Relaxed point defects in Hg2STe (I-42d)

Each is one defect in a periodic cell, named by the atoms that it adds and removes. Nearby atoms may have rearranged, and its site needn't be the most stable one. Unless it was free, the lattice is the bulk crystal's, which may come from another functional.

One Hg vacancy (Hg23S12Te12), relaxed in r2SCAN+rVV10:
47
Lattice="3.1055 -9.3166 -6.1903 3.1055 9.3166 -6.1903 12.4221 24.8442 0" pbc="T T T"
Hg 11.126 10.818 -10.876
Hg 17.45 23.549 -10.853
S 6.305 3.022 -9.402
Te 9.393 6.072 -9.344
Te 9.233 12.304 -9.267
S 12.328 15.577 -9.293
Te 15.644 18.497 -9.176
Te 15.523 24.81 -9.228
Hg 4.311 -4.11 -8.011
Hg 4.541 2.041 -7.964
Hg 7.505 4.555 -7.814
Hg 10.898 7.833 -7.814
Hg 10.867 14.026 -7.804
Hg 10.774 20.527 -7.83
Hg 4.484 7.87 -7.735
Hg 13.929 16.652 -7.618
Hg 13.877 23.108 -7.581
Hg 7.803 10.579 -7.545
Te 6.21 0.109 -6.352
Te 12.314 18.639 -6.344
S 9.213 3.178 -6.233
S 3.269 9.455 -6.178
S 9.328 15.401 -6.157
S 15.5 27.999 -6.218
S 3.133 -3.068 -6.098
Te 6.273 6.364 -6.109
S 9.476 9.237 -6.145
Te 12.503 12.502 -6.102
Te 12.479 24.935 -6.056
Te 6.076 11.814 -5.672
Hg 4.571 4.65 -4.753
Hg 8 13.671 -4.752
Hg 14.219 19.989 -4.718
Hg 10.581 23.335 -4.713
Hg 4.677 -1.47 -4.601
Hg 10.862 10.756 -4.615
Hg 10.735 17.066 -4.629
Hg 14.476 26.389 -4.535
Hg 7.955 8.078 -4.38
Te 6.019 9.943 -3.605
Te 12.412 21.702 -3.245
S 3.123 6.202 -3.131
S 9.473 12.372 -3.071
S 9.321 18.612 -3.107
S 3.192 -0.1 -3.014
Hg 10.797 20.099 -1.601
Hg 4.366 7.201 -1.171
